Relaxed point defects in AlN (P63mc)

Each is one defect in a periodic cell, named by the atoms that it adds and removes. Nearby atoms may have rearranged, and its site needn't be the most stable one. Unless it was free, the lattice is the bulk crystal's, which may come from another functional.

Cd in place of one Al atom (Al31CdN32, charge -1), relaxed in r2SCAN:
64
Lattice="-1.5534 8.0718 -4.9788 -1.5534 8.0718 4.9788 7.7671 2.6906 -4.9788" pbc="T T T"
N 4.661 9.876 -8.066
Al 3.115 8.972 -7.47
Al 6.214 8.981 -7.473
Al 4.646 11.655 -7.42
N 0.232 8.836 -5.669
N 4.666 6.276 -5.568
N 3.152 8.963 -5.577
N 6.205 9.01 -5.58
N 1.548 11.655 -5.572
N 3.106 14.352 -5.581
N 4.663 17.049 -5.571
N 4.627 11.656 -5.523
Al 3.111 7.174 -4.99
Al 6.208 7.217 -4.99
Al 1.593 9.849 -4.99
Al 4.666 9.871 -4.973
Al 3.088 12.564 -4.979
Al 4.645 15.261 -4.978
N 1.573 4.493 -3.094
N 4.66 4.483 -3.081
N 0.01 7.175 -3.08
N 3.112 7.173 -3.093
N 6.216 7.178 -3.08
N 4.664 9.846 -3.093
N 1.559 9.859 -3.08
N -0.008 12.553 -3.087
N 3.079 12.571 -3.098
N 1.554 15.249 -3.078
N 4.635 15.265 -3.097
N -1.551 9.865 -2.762
Al 3.106 3.585 -2.492
Al 1.565 6.276 -2.491
Al 4.665 6.277 -2.502
Al 3.115 8.962 -2.491
Al 6.217 8.973 -2.492
Al 4.634 11.65 -2.519
Al 1.543 11.656 -2.494
Al 0.004 14.344 -2.491
Al 3.107 14.351 -2.487
Al 0.018 8.96 -2.439
Al -1.555 11.675 -2.441
N -0.006 3.844 -0.689
N 4.437 11.537 -0.689
N 1.581 6.304 -0.598
N 3.1 8.935 -0.598
N 1.514 11.648 -0.602
N 0.029 14.315 -0.598
N 0.027 8.955 -0.544
N -1.566 11.691 -0.544
Cd 0.007 1.791 0.025
Al 1.553 4.515 -0.014
Al 0.011 7.163 -0.004
Al 3.112 7.174 0.001
Al -1.556 9.868 -0.03
Al 1.571 9.865 -0.003
Al 4.636 9.852 -0.013
Al -0.001 12.55 0.005
Al 3.07 12.541 -0.012
Al -1.518 15.223 -0.012
N 0.004 7.149 1.879
N -1.554 9.867 1.897
N 1.579 9.878 1.88
Al 0.028 8.954 2.455
Al -1.557 11.688 2.46

Cd in place of one Al atom (Al31CdN32, charge +1, atomic moments summing to 1.5 μB), loosely relaxed in r2SCAN:
64
Lattice="-1.5534 8.0718 -4.9788 -1.5534 8.0718 4.9788 7.7671 2.6906 -4.9788" pbc="T T T"
N 4.663 9.875 -8.063
Al 6.216 8.977 -7.475
Al 4.604 11.635 -7.419
N 4.665 6.278 -5.571
N 0.227 8.838 -5.644
N 3.158 8.964 -5.578
N 6.211 9.005 -5.582
N 1.554 11.652 -5.57
N 3.103 14.354 -5.575
N 4.668 17.046 -5.57
N 4.648 11.667 -5.532
Al 3.107 7.176 -4.991
Al 6.162 7.236 -4.969
Al 1.62 9.854 -4.985
Al 4.67 9.871 -4.978
Al 3.092 12.572 -4.982
Al 4.642 15.253 -4.982
N 1.563 4.488 -3.085
N 4.654 4.489 -3.076
N 0.007 7.17 -3.085
N 3.11 7.175 -3.094
N 6.208 7.179 -3.076
N 1.561 9.864 -3.085
N 4.664 9.857 -3.086
N -0.005 12.55 -3.084
N 3.087 12.568 -3.092
N 1.554 15.248 -3.083
N 4.641 15.26 -3.093
N -1.556 9.868 -2.801
Al 4.631 11.655 -2.552
Al 3.103 3.58 -2.491
Al 1.565 6.279 -2.503
Al 4.653 6.284 -2.491
Al 0.056 8.937 -2.458
Al 3.113 8.961 -2.504
Al 6.22 8.978 -2.491
Al 1.549 11.654 -2.496
Al 0.009 14.348 -2.492
Al 3.102 14.355 -2.492
Al 1.56 17.035 -2.492
Al -1.559 11.721 -2.441
N -0.019 3.845 -0.668
N 4.429 11.549 -0.668
N 1.564 6.3 -0.606
N 0.005 8.968 -0.565
N 3.095 8.952 -0.607
N 1.523 11.646 -0.603
N -1.564 11.667 -0.553
N 0.031 14.309 -0.6
Cd 0.043 1.772 -0.036
Al 1.597 4.521 0.01
Al 0.003 7.168 -0.006
Al 3.115 7.172 0.005
Al 4.653 9.811 0.01
Al -1.554 9.867 0.014
Al 1.562 9.869 -0.006
Al 0.002 12.547 0.001
Al 3.03 12.574 0.01
Al -1.508 15.196 -0.006
N 0.006 7.155 1.881
N -1.547 9.863 1.936
N 1.574 9.872 1.881
Al -1.563 11.689 2.428
Al 0.042 8.946 2.454

Cd in place of one Al atom (Al31CdN32, charge +3), loosely relaxed in r2SCAN:
64
Lattice="-1.5534 8.0718 -4.9788 -1.5534 8.0718 4.9788 7.7671 2.6906 -4.9788" pbc="T T T"
N 4.655 9.892 -8.067
Al 6.21 8.976 -7.462
Al 4.628 11.633 -7.368
N 4.644 6.324 -5.551
N 3.112 8.994 -5.567
N 6.205 9.03 -5.583
N 3.074 14.329 -5.557
N 4.652 16.813 -5.575
N 1.527 11.694 -5.539
N 4.601 11.652 -5.483
Al 6.199 7.262 -4.997
Al 4.694 9.868 -4.972
Al 3.067 7.231 -4.95
Al 3.087 12.599 -4.934
Al 4.637 15.129 -4.928
Al 4.336 4.695 -4.831
Al 1.855 10.065 -4.837
N 1.593 4.535 -3.097
N 4.668 4.475 -3.058
N 6.223 7.136 -3.109
N -0.006 7.197 -3.102
N 3.121 7.198 -3.067
N 4.672 9.841 -3.076
N 1.546 9.872 -3.052
N -0.001 12.576 -3.068
N 1.552 15.265 -3.065
N 4.622 15.265 -3.066
N 3.117 12.554 -3.015
Al 4.743 11.689 -2.753
N -1.551 9.856 -2.657
Al 3.07 3.592 -2.454
Al 1.567 6.306 -2.481
Al 4.671 6.301 -2.459
Al 6.214 8.893 -2.486
Al 1.54 11.692 -2.456
Al 0.006 14.375 -2.485
Al 3.1 14.372 -2.472
Al 1.544 17.047 -2.493
Al 0.033 8.937 -2.394
Al 3.13 8.968 -2.445
Al -1.547 11.727 -2.391
N 5.552 11.172 -1.001
N 0.006 3.901 -0.735
N 1.576 6.351 -0.591
N 3.135 9.02 -0.565
N 1.543 11.668 -0.571
N -0.008 14.391 -0.587
N 0.06 8.963 -0.509
N -1.542 11.702 -0.547
Al -1.541 9.895 -0.136
Al 1.553 4.59 0.01
Al 0.007 7.168 -0.008
Al 3.11 7.202 0.02
Al 4.754 9.671 0.041
Al 1.585 9.884 0.046
Al -0.032 12.586 0.015
Al -1.639 15.033 0.025
Cd -0.037 2.128 0.284
N -1.556 9.977 1.743
N -0.023 7.144 1.901
N 1.529 9.873 1.961
Al -0.086 8.991 2.208
Al -1.547 11.729 2.41
N -0.877 8.477 3.964

Cd in place of one Al atom (Al31CdN32, atomic moments summing to 0.7 μB), loosely relaxed in r2SCAN:
64
Lattice="-1.5534 8.0718 -4.9788 -1.5534 8.0718 4.9788 7.7671 2.6906 -4.9788" pbc="T T T"
N 4.658 9.864 -8.07
Al 6.213 8.971 -7.477
Al 4.602 11.629 -7.436
N 4.663 6.275 -5.574
N 0.227 8.835 -5.647
N 3.152 8.965 -5.583
N 6.201 9.009 -5.585
N 1.547 11.656 -5.577
N 3.102 14.351 -5.585
N 4.658 17.043 -5.578
N 4.642 11.667 -5.543
Al 3.106 7.173 -4.998
Al 6.191 7.223 -4.992
Al 1.604 9.854 -4.996
Al 4.665 9.871 -4.983
Al 3.086 12.568 -4.988
Al 4.639 15.254 -4.988
N 1.56 4.486 -3.098
N 4.649 4.487 -3.085
N 0.004 7.167 -3.089
N 3.103 7.175 -3.102
N 6.203 7.18 -3.086
N 1.558 9.863 -3.09
N 4.659 9.857 -3.095
N -0.003 12.553 -3.094
N 3.089 12.564 -3.099
N 1.553 15.244 -3.084
N 4.642 15.255 -3.101
N -1.561 9.864 -2.79
Al 3.097 3.582 -2.499
Al 1.562 6.274 -2.496
Al 4.649 6.281 -2.504
Al 0.049 8.937 -2.462
Al 3.111 8.961 -2.497
Al 6.213 8.976 -2.5
Al 4.631 11.647 -2.515
Al -1.56 11.719 -2.459
Al 1.547 11.656 -2.499
Al 0.004 14.346 -2.497
Al 3.104 14.349 -2.494
Al 1.555 17.034 -2.497
N -0.007 3.84 -0.662
N 4.435 11.534 -0.659
N 1.574 6.309 -0.605
N 3.091 8.933 -0.605
N 0.002 8.966 -0.569
N 1.511 11.646 -0.607
N -1.57 11.666 -0.566
N 0.024 14.31 -0.605
Cd 0.003 1.791 -0.038
Al 1.564 4.529 -0.016
Al 0.004 7.161 -0.015
Al 3.108 7.173 -0.003
Al 4.628 9.827 -0.012
Al -1.56 9.866 0.011
Al 1.566 9.865 -0.015
Al -0.004 12.546 -0.006
Al 3.05 12.55 -0.011
Al -1.521 15.204 -0.016
N 0.002 7.156 1.875
N -1.555 9.866 1.927
N 1.568 9.871 1.874
Al 0.031 8.949 2.46
Al -1.559 11.691 2.466

Cd in place of one Al atom (Al31CdN32, charge +2, atomic moments summing to 2.2 μB), loosely relaxed in r2SCAN:
64
Lattice="-1.5534 8.0718 -4.9788 -1.5534 8.0718 4.9788 7.7671 2.6906 -4.9788" pbc="T T T"
N 4.663 9.873 -8.06
Al 6.215 8.976 -7.473
Al 4.606 11.63 -7.413
N 0.23 8.837 -5.659
N 4.674 6.272 -5.573
N 3.138 8.956 -5.583
N 6.213 9.002 -5.581
N 1.555 11.658 -5.572
N 3.106 14.353 -5.576
N 4.664 17.042 -5.572
N 4.649 11.661 -5.529
Al 3.116 7.171 -4.987
Al 6.163 7.234 -4.964
Al 1.637 9.887 -4.965
Al 4.666 9.864 -4.98
Al 3.097 12.574 -4.983
Al 4.642 15.249 -4.982
N 1.569 4.496 -3.09
N 4.664 4.485 -3.078
N 0.004 7.177 -3.081
N 3.113 7.173 -3.093
N 6.216 7.173 -3.078
N 4.659 9.848 -3.091
N 1.554 9.863 -3.08
N -0.005 12.552 -3.08
N 3.086 12.565 -3.09
N 1.556 15.247 -3.087
N 4.644 15.262 -3.09
N -1.55 9.864 -2.809
Al 4.629 11.644 -2.572
Al 3.108 3.59 -2.494
Al 1.567 6.284 -2.503
Al 4.658 6.281 -2.493
Al 3.11 8.956 -2.503
Al 6.213 8.969 -2.495
Al 1.548 11.656 -2.494
Al 0.014 14.351 -2.499
Al 3.103 14.353 -2.497
Al 1.56 17.031 -2.499
Al 0.058 8.936 -2.437
Al -1.554 11.722 -2.434
N 0.005 3.851 -0.681
N 4.435 11.525 -0.681
N 1.559 6.306 -0.606
N 3.086 8.953 -0.606
N 1.526 11.646 -0.601
N 0.028 14.331 -0.605
N 0.001 8.97 -0.55
N -1.559 11.67 -0.55
Cd -0.004 1.798 -0.011
Al 1.614 4.537 0.017
Al 0 7.171 -0.001
Al 3.116 7.172 0.005
Al 4.647 9.789 0.016
Al -1.559 9.87 0.012
Al 1.558 9.87 -0.001
Al 0.005 12.554 -0.001
Al 3.031 12.574 0.014
Al -1.529 15.166 0.014
N 0.003 7.154 1.892
N -1.554 9.867 1.94
N 1.574 9.875 1.892
Al 0.03 8.953 2.403
Al -1.555 11.696 2.407
